Relaxed point defects in Hf3ZrO8 (P1)

Each is one defect in a periodic cell, named by the atoms that it adds and removes. Nearby atoms may have rearranged, and its site needn't be the most stable one. Unless it was free, the lattice is the bulk crystal's, which may come from another functional.

Nb in place of one Hf atom (Hf23NbO64Zr8, charge -1, atomic moments summing to 1.8 μB), loosely relaxed in r2SCAN:
96
Lattice="-0.0023 -0.0165 10.5124 10.0809 -0.0064 5.2557 -0.0294 10.1297 5.2562" pbc="T T T"
Hf 0 0.003 0.005
O 0.999 0.706 1.719
Zr 2.678 0.006 2.618
O 1.733 3.255 3.201
O 4.067 1.268 3.672
O 1.699 0.706 4.402
O 6.72 0.713 4.391
O 1.669 5.801 4.396
Hf 2.678 2.534 4.895
Hf -0.016 5.058 5.239
Hf 5.039 -0.007 5.258
O 6.034 3.244 5.792
O 1.008 3.261 5.806
O 0.999 8.327 5.797
O 8.655 1.219 6.283
O 3.674 1.269 6.287
O 3.669 6.341 6.275
O 3.682 3.797 6.486
O 0.971 0.725 7.012
O 6.005 0.709 7.02
O 0.964 5.788 7.006
O 6.01 5.786 7.007
Hf -0.006 2.537 7.542
Hf 5.032 2.523 7.531
Nb 10.05 2.512 7.513
Hf -0.02 7.591 7.536
Hf 5.024 7.594 7.535
Zr 2.68 0.005 7.872
Zr 7.74 0.008 7.88
Zr 2.668 5.064 7.868
Zr 7.73 5.05 7.865
O 1.697 3.219 8.411
O 6.712 3.222 8.425
O 1.673 8.288 8.416
O 6.712 8.29 8.419
O 4.06 1.263 8.929
O 4.048 6.33 8.915
O 9.094 6.345 8.92
O 9.095 1.23 9.007
O 4.058 3.79 9.13
O 4.046 8.851 9.134
O 9.054 3.82 9.155
O 1.681 0.723 9.645
O 1.668 5.799 9.634
O 6.713 5.79 9.645
O 6.713 0.715 9.653
Hf 2.686 2.533 10.172
Hf 7.735 2.523 10.162
Hf 2.668 7.591 10.166
Hf 7.712 7.594 10.162
Hf 5.036 -0.015 10.508
Hf 10.07 0.004 10.51
Hf -0.005 5.049 10.521
Hf 5.035 5.053 10.503
O 1.066 3.341 11.029
O 6.064 3.259 11.064
O 1 8.34 11.054
O 6.038 8.321 11.054
O 3.681 1.267 11.538
O 3.681 6.333 11.517
O 8.707 6.328 11.53
O 8.702 1.272 11.574
O 3.711 3.788 11.745
O 8.726 3.788 11.747
O 8.711 8.835 11.749
O 3.667 8.852 11.75
O 6.012 0.706 12.266
O 0.988 5.841 12.25
O 6.013 5.785 12.264
Hf 5.039 2.521 12.797
Hf -0.021 7.607 12.786
Hf 5.018 7.584 12.79
Zr 7.721 -0.004 13.137
Zr 2.644 5.024 13.124
Zr 7.716 5.054 13.123
O 6.734 3.208 13.681
O 1.663 8.301 13.686
O 6.707 8.278 13.68
O 9.104 1.264 14.201
O 4.041 6.318 14.175
O 9.08 6.326 14.177
O 4.082 3.774 14.385
O 9.114 3.784 14.363
O 4.041 8.847 14.386
O 9.085 8.837 14.387
O 6.715 5.766 14.908
Hf 7.736 2.523 15.426
Hf 2.67 7.583 15.415
Hf 7.71 7.582 15.416
Hf 5.027 5.04 15.764
O 6.037 8.314 16.31
O 8.713 6.338 16.799
O 8.655 3.795 16.92
O 3.669 8.843 17.002
O 8.703 8.857 16.996
O 9.076 8.849 19.642

Nb in place of one Hf atom (Hf23NbO64Zr8, atomic moments summing to 0.9 μB), relaxed in r2SCAN:
96
Lattice="-0.0023 -0.0165 10.5124 10.0809 -0.0064 5.2557 -0.0294 10.1297 5.2562" pbc="T T T"
O 0.951 0.741 1.767
Nb 0.006 2.526 2.259
Zr 2.69 -0.001 2.62
O 1.678 3.268 3.193
O 4.063 1.271 3.667
O 1.701 0.712 4.398
O 6.728 0.719 4.391
O 1.673 5.807 4.394
Hf 2.687 2.531 4.909
Hf -0.004 5.058 5.245
Hf 5.045 -0.008 5.254
O 1.023 3.267 5.813
O 6.067 3.271 5.804
O 1.011 8.353 5.81
O 8.688 1.247 6.28
O 3.683 1.274 6.282
O 3.671 6.342 6.277
O 3.693 3.793 6.486
O 0.983 0.723 7.01
O 6.015 0.719 7.012
O 0.973 5.795 7.006
O 6.012 5.793 7.004
Hf -0.002 2.528 7.535
Hf 5.04 2.526 7.535
Hf -0.018 7.596 7.534
Hf 5.026 7.596 7.534
Zr 2.685 -0.004 7.873
Zr 7.732 -0.002 7.87
Zr 2.675 5.063 7.867
Zr 7.714 5.056 7.868
O 1.686 3.222 8.429
O 6.73 3.222 8.423
O 1.671 8.293 8.425
O 6.713 8.29 8.423
O 9.123 1.236 8.943
O 4.062 1.265 8.93
O 4.052 6.333 8.922
O 9.089 6.331 8.92
O 4.064 3.787 9.126
O 9.105 3.786 9.127
O 4.044 8.859 9.128
O 6.733 0.713 9.649
O 1.682 5.78 9.648
O 6.72 5.777 9.647
O 1.686 0.715 9.662
Hf 2.696 2.526 10.163
Hf 7.739 2.522 10.157
Hf 2.677 7.592 10.165
Hf 7.714 7.589 10.163
Hf 5.046 -0.015 10.507
Hf -0.008 5.058 10.5
Hf 5.034 5.052 10.504
Hf -0.024 10.119 10.507
O 1.029 3.274 11.058
O 6.063 3.253 11.056
O 1.005 8.321 11.058
O 6.041 8.324 11.054
O 3.675 1.261 11.541
O 8.722 1.262 11.539
O 3.673 6.333 11.532
O 8.715 6.33 11.531
O 3.693 3.785 11.74
O 8.729 3.783 11.739
O 8.713 8.846 11.743
O 3.671 8.854 11.747
O 6.019 0.713 12.264
O 0.972 5.794 12.259
O 6.011 5.783 12.26
Hf 5.038 2.52 12.789
Hf -0.016 7.587 12.79
Hf 5.023 7.588 12.791
Zr 7.724 -0.016 13.122
Zr 2.668 5.056 13.124
Zr 7.714 5.053 13.121
O 6.726 3.211 13.68
O 1.667 8.29 13.684
O 6.711 8.28 13.678
O 9.102 1.254 14.182
O 4.05 6.324 14.181
O 9.091 6.321 14.177
O 4.056 3.776 14.384
O 9.099 3.779 14.381
O 4.044 8.849 14.387
O 9.084 8.839 14.386
O 6.716 5.769 14.902
Hf 7.728 2.511 15.416
Hf 2.673 7.589 15.421
Hf 7.712 7.581 15.417
Hf 5.029 5.046 15.76
O 6.045 8.321 16.313
O 8.708 6.318 16.787
O 8.746 3.776 16.992
O 3.675 8.846 17.003
O 8.714 8.842 17
O 9.082 8.838 19.642
Hf 10.042 10.106 21.011

Nb in place of one Hf atom (Hf23NbO64Zr8, charge -3), loosely relaxed in r2SCAN:
96
Lattice="-0.0023 -0.0165 10.5124 10.0809 -0.0064 5.2557 -0.0294 10.1297 5.2562" pbc="T T T"
O 0.89 0.533 1.786
Hf 0.171 2.374 2.459
O 1.66 3.444 3.332
O 4.043 1.311 3.723
O 6.736 0.716 4.402
O 1.656 5.917 4.414
Nb 2.158 2.019 4.825
Hf 0.023 0.006 5.175
Hf 4.997 0.052 5.226
Hf 0.001 5.071 5.234
Hf 4.991 5.046 5.268
O 6.087 3.279 5.807
O 0.954 8.305 5.755
O 0.984 3.379 5.858
O 8.716 1.244 6.264
O 3.675 1.304 6.303
O 3.654 6.403 6.278
O 3.805 3.929 6.616
O 1.068 0.853 6.891
O 5.998 0.738 6.997
O 0.919 5.761 7.024
O 6.038 5.835 7.016
Hf 5.004 2.571 7.523
Hf 5.018 7.619 7.514
Zr 2.71 0.065 7.859
Zr 7.713 5.023 7.857
Zr 2.657 5.104 7.881
Zr 2.642 10.125 7.936
O 1.738 8.078 8.306
O 6.686 3.237 8.446
O 6.735 8.286 8.397
O 1.668 3.235 8.455
O 8.975 1.202 8.901
O 4.053 1.319 8.946
O 9.06 6.311 8.914
O 4.048 6.354 8.931
O 4.149 8.851 9.06
O 4.041 3.817 9.175
O 9.068 3.751 9.187
O 1.684 0.716 9.657
O 6.687 0.715 9.651
O 1.69 5.73 9.711
O 6.691 5.784 9.667
O 1.979 10.012 9.893
Hf 7.688 7.587 10.148
Hf 2.631 7.687 10.14
Hf 7.691 2.524 10.184
Hf 2.684 2.567 10.187
Hf 5.016 0.034 10.531
Hf 4.987 5.097 10.514
Hf 0.012 5.019 10.585
O 6.028 3.283 11.086
O 0.886 8.146 11.05
O 6.038 8.349 11.053
O 1.02 3.176 11.155
O 8.691 6.332 11.527
O 3.662 6.405 11.534
O 3.666 1.324 11.559
O 8.707 1.289 11.552
O 3.636 3.833 11.74
O 8.673 8.837 11.706
O 3.67 8.893 11.73
O 8.687 3.806 11.768
O 5.998 0.725 12.287
O 0.953 5.747 12.32
O 5.991 5.811 12.281
Hf 4.989 2.581 12.844
Hf 10.054 2.572 12.776
Hf 5.003 7.626 12.773
Hf 10.043 7.57 12.766
Zr 7.714 0.006 13.113
Zr 7.656 10.106 13.078
Zr 2.704 5.094 13.212
Zr 7.683 5.055 13.151
O 1.66 8.361 13.643
O 6.785 3.172 13.673
O 6.713 8.267 13.676
O 9.124 1.247 14.163
O 4.252 3.935 14.239
O 9.073 6.313 14.181
O 4.029 6.431 14.208
O 9.105 8.824 14.333
O 4.058 8.926 14.347
O 9.122 3.779 14.416
O 6.708 5.776 14.927
Hf 7.725 7.581 15.419
Hf 2.679 7.665 15.414
Hf 7.758 2.522 15.454
O 6.048 8.349 16.297
O 8.706 6.321 16.794
O 3.668 8.893 16.945
O 8.728 3.763 17.031
O 8.707 8.876 16.984
Hf 10.056 7.569 18.049
O 9.071 8.831 19.623
Hf 10.028 10.093 20.996

Nb in place of one Hf atom (Hf23NbO64Zr8, charge -2, atomic moments summing to 2.6 μB), loosely relaxed in r2SCAN:
96
Lattice="-0.0023 -0.0165 10.5124 10.0809 -0.0064 5.2557 -0.0294 10.1297 5.2562" pbc="T T T"
O 0.967 0.754 1.759
Zr 2.687 0.02 2.655
O 1.588 3.406 3.077
O 4.22 1.202 3.687
O 6.776 0.691 4.425
O 1.647 5.877 4.399
O 1.705 0.412 4.454
Nb 2.618 2.362 4.683
Hf 0.011 5.036 5.249
Hf 5.033 0.012 5.265
Hf 4.988 5.046 5.256
O 0.955 3.293 5.803
O 6.077 3.265 5.798
O 0.998 8.361 5.808
O 3.704 1.267 6.331
O 8.711 1.28 6.294
O 3.648 6.381 6.282
O 3.791 3.887 6.583
O 0.95 0.701 7.031
O 6.038 0.716 7.018
O 0.946 5.784 7.019
O 6.013 5.831 7.004
Hf 0.013 2.546 7.501
Hf 5.015 2.539 7.527
Hf 10.059 2.547 7.538
Hf 5.01 7.616 7.534
Zr 2.7 0.043 7.856
Zr 7.733 -0.001 7.877
Zr 2.676 5.063 7.857
Zr 7.69 5.072 7.867
O 1.702 3.206 8.414
O 6.711 3.23 8.433
O 1.683 8.208 8.395
O 6.712 8.293 8.424
O 9.118 1.265 8.946
O 4.051 6.328 8.925
O 9.06 6.337 8.912
O 4.076 1.288 8.953
O 9.057 3.795 9.131
O 4.057 8.828 9.132
O 4.05 3.793 9.162
O 1.707 0.705 9.666
O 6.739 0.715 9.653
O 1.683 5.759 9.669
O 6.7 5.785 9.659
Hf 2.679 2.544 10.18
Hf 7.715 2.538 10.179
Hf 2.652 7.604 10.154
Hf 7.712 7.596 10.163
Hf 0.005 0.007 10.517
Hf 5.042 0.014 10.52
Hf -0.012 5.062 10.509
Hf 5.005 5.066 10.511
O 0.971 3.242 11.015
O 6.04 3.27 11.067
O 0.957 8.261 11.06
O 6.04 8.316 11.064
O 8.702 6.335 11.531
O 3.666 6.359 11.54
O 3.694 1.3 11.55
O 8.702 1.276 11.554
O 3.647 3.811 11.726
O 8.689 3.795 11.741
O 3.659 8.86 11.738
O 8.707 8.861 11.745
O 6.039 0.717 12.257
O 0.956 5.798 12.258
O 5.99 5.784 12.279
Hf 5.002 2.548 12.809
Hf -0.017 7.585 12.805
Hf 5.013 7.606 12.79
Hf 10.057 7.581 12.785
Zr 7.725 0.007 13.146
Zr 7.698 5.05 13.132
Zr 2.669 5.089 13.156
O 6.757 3.183 13.667
O 1.675 8.307 13.669
O 6.71 8.279 13.678
O 9.123 1.266 14.195
O 9.079 6.325 14.182
O 4.041 6.377 14.21
O 4.156 3.844 14.291
O 9.102 3.794 14.375
O 9.073 8.835 14.389
O 4.055 8.888 14.367
O 6.707 5.763 14.915
Hf 7.733 2.52 15.413
Hf 2.677 7.637 15.419
Hf 7.695 7.571 15.425
Hf 10.023 10.084 15.795
O 6.036 8.33 16.307
O 8.696 6.327 16.79
O 8.712 3.79 16.998
O 8.694 8.842 17.017
O 3.679 8.88 16.983
O 9.089 8.844 19.654

Nb in place of one Hf atom (Hf47NbO128Zr16, charge +1), relaxed in r2SCAN:
192
Lattice="10.0538 10.1398 -0.0004 -10.1103 10.1361 0.0004 10.0798 -0.0146 10.5119" pbc="T T T"
O -4.043 8.346 0.548
O 0.997 8.337 0.548
O 6.044 8.351 0.548
O -4.069 13.41 0.544
O 0.984 13.417 0.547
O 0.978 3.23 0.559
O 6.045 13.432 0.556
O 0.982 18.517 0.56
O -1.382 6.33 1.023
O 3.662 6.353 1.03
O -6.438 11.415 1.027
O -1.391 11.416 1.019
O 3.654 11.425 1.025
O 8.703 11.436 1.019
O -1.404 16.495 1.025
O 3.636 16.493 1.025
O 3.655 3.8 1.231
O -6.412 8.873 1.235
O -1.372 8.861 1.234
O 3.67 8.875 1.231
O 8.714 8.884 1.228
O -1.393 13.941 1.232
O 3.659 13.944 1.232
O -1.316 3.778 1.283
O 0.964 5.789 1.747
O 6 5.802 1.75
O 5.994 10.88 1.746
O 0.937 15.95 1.749
O 0.957 0.792 1.774
O -4.081 5.806 1.752
O -4.095 10.873 1.753
O 0.948 10.868 1.752
Nb -0.008 2.558 2.279
Hf -5.065 7.61 2.28
Hf -0.021 7.601 2.28
Hf 5.026 7.615 2.277
Hf -5.084 12.674 2.274
Hf -0.038 12.675 2.276
Hf 5.003 12.683 2.28
Hf -0.052 17.748 2.278
Zr -2.394 5.084 2.628
Zr 2.687 5.112 2.601
Zr -7.423 10.137 2.619
Zr -2.388 10.14 2.612
Zr 2.653 10.146 2.615
Zr 7.686 10.14 2.602
Zr -2.404 15.215 2.616
Zr 2.635 15.212 2.615
O 1.604 3.19 3.131
O -3.374 8.295 3.172
O 1.67 8.29 3.166
O 6.711 8.306 3.168
O -3.408 13.377 3.174
O 1.649 13.37 3.169
O 6.696 13.379 3.175
O 1.632 18.449 3.175
O 9.093 11.443 3.615
O 4.052 1.276 3.667
O -0.998 6.335 3.673
O 4.051 6.349 3.667
O 9.083 6.353 3.67
O -1.015 11.412 3.665
O 4.037 11.413 3.668
O 4.015 16.484 3.67
O 3.999 3.797 3.87
O -0.997 8.862 3.872
O 4.043 8.868 3.873
O 9.08 8.884 3.874
O -1.021 13.936 3.875
O 4.026 13.936 3.874
O 9.095 13.918 3.854
O 4.01 19.008 3.871
O 1.676 5.775 4.384
O 6.707 5.796 4.395
O -3.385 10.856 4.393
O 1.658 10.856 4.395
O 6.717 10.861 4.392
O 11.746 10.854 4.4
O 1.639 15.932 4.395
O 6.687 15.923 4.399
Hf 2.692 2.514 4.939
Hf -2.368 7.604 4.911
Hf 2.672 7.604 4.91
Hf 7.714 7.606 4.911
Hf -2.388 12.669 4.907
Hf 2.655 12.67 4.906
Hf 7.689 12.674 4.911
Hf 2.645 17.738 4.909
Hf 5.022 5.058 5.249
Hf -0.03 10.134 5.248
Hf 5.015 10.135 5.249
Hf -0.01 5.071 5.257
Hf 10.064 5.064 5.252
Hf -5.065 10.126 5.251
Hf 10.07 10.116 5.261
Hf 4.99 15.203 5.254
O 6.044 3.264 5.795
O 1 8.335 5.801
O 6.043 8.342 5.803
O 11.084 8.336 5.81
O 0.986 13.405 5.806
O 6.025 13.406 5.801
O 11.071 13.409 5.788
O 6.012 18.475 5.803
O 3.664 6.339 6.277
O 8.704 6.343 6.283
O -1.391 11.411 6.276
O 3.653 11.411 6.279
O 8.706 11.409 6.256
O 13.733 11.411 6.282
O 3.634 16.481 6.283
O 8.677 16.483 6.282
O 3.68 3.793 6.493
O 8.721 3.796 6.494
O -1.371 8.863 6.486
O 3.671 8.864 6.486
O 8.714 8.863 6.493
O 13.752 8.865 6.489
O 3.655 13.932 6.49
O 8.696 13.935 6.476
O 6.015 0.725 7.008
O 0.966 5.792 7.002
O 5.999 5.789 7.004
O 11.043 5.792 7.012
O 0.949 10.863 7.009
O 5.995 10.866 7.004
O 11.038 10.866 7.01
O 5.974 15.93 7.008
Hf 5.03 2.531 7.535
Hf -0.022 7.598 7.533
Hf 5.019 7.598 7.533
Hf 10.057 7.597 7.539
Hf -0.039 12.666 7.531
Hf 5.005 12.667 7.534
Hf 10.044 12.668 7.53
Hf 4.99 17.734 7.536
Zr 2.668 5.068 7.877
Zr 7.702 5.07 7.87
Zr -2.391 10.13 7.861
Zr 2.652 10.13 7.866
Zr 7.693 10.131 7.868
Zr 12.734 10.13 7.878
Zr 2.638 15.202 7.869
Zr 7.679 15.204 7.869
O 6.717 3.221 8.419
O 1.663 8.293 8.427
O 6.707 8.289 8.426
O 11.747 8.288 8.429
O 1.639 13.365 8.442
O 6.692 13.361 8.423
O 11.732 13.362 8.421
O 6.679 18.429 8.423
O 9.094 1.264 8.915
O 4.042 6.338 8.925
O 9.088 6.333 8.93
O 14.121 6.336 8.928
O 4.023 11.407 8.926
O 9.067 11.405 8.915
O 14.111 11.405 8.925
O 9.054 16.475 8.923
O 4.039 8.859 9.13
O 9.08 8.857 9.132
O 14.123 8.859 9.13
O 4.026 13.926 9.127
O 9.066 13.927 9.125
O 14.108 13.928 9.132
O 9.053 18.998 9.128
O 9.079 3.789 9.151
O 6.707 5.784 9.649
O 6.694 10.851 9.648
O 16.778 10.853 9.649
O 6.679 15.921 9.65
O 11.717 15.927 9.65
O 11.753 5.776 9.658
O 1.655 10.849 9.658
O 11.737 10.849 9.654
Hf 7.706 2.513 10.147
Hf 2.668 7.598 10.166
Hf 7.707 7.595 10.166
Hf 12.751 7.6 10.165
Hf 2.665 12.654 10.154
Hf 7.693 12.664 10.162
Hf 12.733 12.665 10.166
Hf 7.681 17.732 10.162
Hf 5.018 5.062 10.505
Hf 10.065 5.066 10.496
Hf -0.038 10.128 10.492
Hf 5.011 10.123 10.508
Hf 10.049 10.122 10.508
Hf 15.085 10.127 10.505
Hf 4.997 15.193 10.503
Hf 10.031 15.195 10.507

Nb in place of one Hf atom (Hf23NbO64Zr8, charge +1), loosely relaxed in HSE06:
96
Lattice="-0.0023 -0.0165 10.5124 10.0809 -0.0064 5.2557 -0.0294 10.1297 5.2562" pbc="T T T"
O 0.968 0.81 1.772
Nb -0.006 2.55 2.278
O 1.585 3.199 3.132
O 4.044 1.269 3.655
O 1.689 0.72 4.39
O 6.722 0.728 4.377
O 1.664 5.791 4.371
Hf 2.691 2.501 4.937
Hf -0.006 5.061 5.263
O 1.031 3.281 5.8
O 6.077 3.29 5.813
O 1.022 8.38 5.826
O 3.697 1.269 6.274
O 8.748 1.288 6.264
O 3.678 6.334 6.272
O 3.699 3.786 6.505
O 8.782 3.762 6.554
O 1.006 0.738 7.002
O 6.041 0.743 6.994
O 0.986 5.814 6.993
O 6.018 5.804 6.996
Hf -0.005 2.515 7.526
Hf 5.043 2.525 7.538
Hf -0.021 7.596 7.535
Hf 5.023 7.59 7.532
Zr 2.67 5.055 7.873
Zr 7.692 5.066 7.886
Zr 2.658 10.119 7.876
O 1.657 3.245 8.448
O 6.72 3.247 8.436
O 1.654 8.316 8.441
O 6.702 8.303 8.434
O 4.046 1.264 8.918
O 9.114 1.297 8.851
O 4.032 6.331 8.918
O 9.072 6.322 8.922
O 4.044 3.784 9.136
O 9.117 3.766 9.117
O 4.029 8.858 9.134
O 1.678 0.72 9.649
O 6.739 0.728 9.633
O 1.665 5.786 9.644
O 6.706 5.788 9.641
Hf 2.691 2.507 10.154
Hf 7.718 2.519 10.165
Hf 2.675 7.587 10.162
Hf 7.714 7.589 10.165
Hf 5.026 5.048 10.509
Hf -0.009 5.054 10.497
Hf -0.004 10.093 10.518
Hf 5.018 10.111 10.507
O 0.98 3.218 11.083
O 6.051 3.265 11.059
O 1.012 8.329 11.075
O 6.051 8.342 11.067
O 3.685 1.254 11.53
O 8.748 1.252 11.498
O 3.67 6.328 11.54
O 8.718 6.336 11.537
O 8.731 3.784 11.75
O 3.664 3.781 11.754
O 3.682 8.854 11.755
O 8.724 8.865 11.751
O 6.039 0.735 12.25
O 0.979 5.779 12.251
O 6.015 5.794 12.253
Hf 5.023 2.51 12.782
Hf -0.017 7.567 12.797
Hf 5.029 7.587 12.792
Zr 2.684 5.084 13.118
Zr 7.701 5.053 13.134
Zr 2.655 10.105 13.136
Zr 7.688 10.113 13.117
O 6.688 3.24 13.688
O 1.658 8.29 13.694
O 6.703 8.304 13.689
O 9.08 1.25 14.15
O 4.035 6.325 14.171
O 9.079 6.326 14.175
O 3.983 3.777 14.392
O 9.065 3.779 14.411
O 4.03 8.846 14.399
O 9.069 8.865 14.394
O 6.698 5.792 14.892
Hf 7.703 2.493 15.396
Hf 2.671 7.581 15.427
Hf 7.713 7.578 15.42
Hf 5.024 5.038 15.762
Hf 5.022 10.107 15.766
O 6.056 8.339 16.326
O 8.71 6.296 16.784
O 3.684 8.845 17.013
O 8.727 8.829 17.015
Zr 7.691 10.094 18.369
O 9.074 8.837 19.652
Hf 10.048 10.103 21.007

Nb in place of one Hf atom (Hf23NbO64Zr8, atomic moments summing to 0.9 μB), loosely relaxed in HSE06:
96
Lattice="-0.0023 -0.0165 10.5124 10.0809 -0.0064 5.2557 -0.0294 10.1297 5.2562" pbc="T T T"
O 0.962 0.756 1.76
Nb 0.009 2.512 2.254
O 1.658 3.279 3.196
O 4.048 1.268 3.654
O 1.689 0.727 4.384
O 6.718 0.733 4.38
O 1.662 5.818 4.381
Hf 2.685 2.525 4.905
Hf -0.002 5.05 5.247
O 1.03 3.278 5.819
O 6.076 3.281 5.812
O 1.018 8.364 5.816
O 8.704 1.247 6.278
O 3.693 1.269 6.274
O 3.684 6.336 6.269
O 3.701 3.791 6.498
O 0.998 0.734 7
O 6.033 0.729 7.004
O 0.989 5.804 6.996
O 6.03 5.803 6.997
Hf -0.002 2.518 7.532
Hf 5.041 2.517 7.53
Hf -0.015 7.585 7.53
Hf 5.027 7.586 7.53
Zr 2.684 -0.013 7.877
Zr 7.732 -0.011 7.876
Zr 7.715 5.044 7.872
Zr 2.673 5.055 7.87
Zr 2.659 10.12 7.88
O 1.675 3.239 8.439
O 6.718 3.236 8.431
O 1.66 8.31 8.434
O 6.701 8.306 8.432
O 9.113 1.238 8.924
O 4.047 1.262 8.917
O 4.038 6.33 8.91
O 9.075 6.327 8.906
O 4.052 3.785 9.135
O 9.096 3.779 9.131
O 4.03 8.857 9.138
O 6.721 0.724 9.636
O 1.671 5.792 9.635
O 6.709 5.789 9.634
O 1.674 0.729 9.65
Hf 2.695 2.518 10.164
Hf 7.739 2.511 10.153
Hf 2.675 7.582 10.164
Hf 7.714 7.579 10.162
Hf 5.035 5.044 10.509
Hf -0.005 5.05 10.504
Hf -0.024 10.114 10.507
Hf 5.017 10.117 10.514
Hf 10.046 10.114 10.504
O 1.035 3.283 11.074
O 6.072 3.264 11.062
O 1.012 8.335 11.064
O 6.05 8.337 11.061
O 3.684 1.255 11.534
O 8.733 1.257 11.531
O 3.684 6.327 11.525
O 8.726 6.323 11.523
O 3.703 3.783 11.755
O 8.74 3.78 11.751
O 8.722 8.844 11.756
O 3.681 8.853 11.759
O 6.035 0.724 12.255
O 0.989 5.804 12.25
O 6.029 5.794 12.252
Hf 5.04 2.51 12.786
Hf -0.015 7.576 12.785
Hf 5.025 7.578 12.787
Zr 2.666 5.043 13.129
Zr 7.715 5.042 13.126
O 6.715 3.227 13.689
O 1.655 8.307 13.693
O 6.7 8.296 13.687
O 9.088 1.251 14.172
O 4.035 6.321 14.167
O 9.078 6.317 14.164
O 4.046 3.774 14.393
O 9.089 3.774 14.393
O 4.031 8.847 14.396
O 9.073 8.836 14.394
O 6.707 5.782 14.89
Hf 7.727 2.503 15.417
Hf 2.671 7.579 15.421
Hf 7.714 7.572 15.416
Hf 5.032 5.038 15.764
Hf 5.017 10.108 15.767
O 6.053 8.332 16.319
O 8.719 6.311 16.78
O 8.766 3.767 17.011
O 3.684 8.845 17.017
O 8.724 8.842 17.013
Zr 7.693 10.106 18.382
O 9.069 8.837 19.651

Nb in place of one Hf atom (Hf23NbO64Zr8, charge -1, atomic moments summing to 1.8 μB), loosely relaxed in HSE06:
96
Lattice="-0.0023 -0.0165 10.5124 10.0809 -0.0064 5.2557 -0.0294 10.1297 5.2562" pbc="T T T"
O 1.016 0.706 1.708
O 1.722 3.273 3.212
O 4.049 1.266 3.66
O 1.684 0.725 4.383
O 6.71 0.727 4.381
O 1.657 5.813 4.384
Hf 2.681 2.531 4.894
Hf -0.014 5.053 5.244
Hf 5.032 5.049 5.254
Hf -0.029 10.125 5.265
O 1.014 3.273 5.811
O 6.045 3.256 5.801
O 1.004 8.334 5.8
O 8.669 1.214 6.282
O 3.684 1.263 6.279
O 3.68 6.336 6.266
O 3.692 3.795 6.499
O 0.987 0.738 6.999
O 6.022 0.719 7.012
O 0.98 5.797 6.999
O 6.026 5.796 6.999
Hf -0.007 2.528 7.54
Hf 5.033 2.513 7.529
Nb 10.056 2.493 7.508
Hf -0.016 7.581 7.531
Hf 5.024 7.584 7.53
Zr 2.679 -0.005 7.875
Zr 7.736 -0.003 7.885
Zr 7.727 5.041 7.868
Zr 2.667 5.056 7.872
Zr 2.65 10.123 7.876
O 1.686 3.235 8.42
O 6.702 3.236 8.431
O 1.661 8.305 8.425
O 6.7 8.307 8.428
O 4.044 1.259 8.915
O 4.034 6.328 8.903
O 9.08 6.34 8.905
O 9.078 1.229 8.991
O 4.045 3.787 9.142
O 4.033 8.848 9.144
O 9.044 3.816 9.159
O 1.669 0.737 9.632
O 6.7 0.726 9.64
O 1.656 5.81 9.621
O 6.702 5.802 9.633
Hf 2.686 2.523 10.172
Hf 7.732 2.514 10.16
Hf 2.665 7.581 10.164
Hf 7.713 7.583 10.16
Hf 10.068 -0.003 10.511
Hf -0.005 5.044 10.525
Hf 5.037 5.045 10.509
Hf 5.012 10.118 10.517
O 1.076 3.352 11.043
O 6.073 3.271 11.072
O 6.047 8.334 11.061
O 1.008 8.353 11.058
O 3.692 1.263 11.532
O 3.693 6.329 11.508
O 8.718 6.321 11.521
O 8.714 1.269 11.565
O 3.719 3.786 11.761
O 8.738 3.785 11.758
O 3.677 8.85 11.762
O 8.72 8.834 11.763
O 1.002 5.845 12.245
O 6.029 0.718 12.259
O 6.03 5.795 12.256
Hf 5.042 2.512 12.796
Hf -0.02 7.595 12.779
Hf 5.018 7.574 12.787
Zr 7.721 -0.01 13.141
Zr 2.646 5.017 13.132
Zr 7.717 5.042 13.127
O 6.727 3.224 13.692
O 1.651 8.316 13.692
O 6.696 8.293 13.689
O 9.091 1.26 14.191
O 4.026 6.317 14.161
O 9.065 6.322 14.162
O 4.076 3.772 14.395
O 9.106 3.78 14.375
O 4.028 8.845 14.395
O 9.073 8.835 14.394
O 6.706 5.778 14.897
Hf 7.739 2.514 15.429
Hf 2.668 7.573 15.413
Hf 7.712 7.573 15.415
Hf 5.008 10.108 15.768
O 6.045 8.325 16.316
O 8.723 6.334 16.792
O 8.672 3.789 16.938
O 3.678 8.841 17.014
O 8.713 8.858 17.009
O 9.063 8.845 19.65
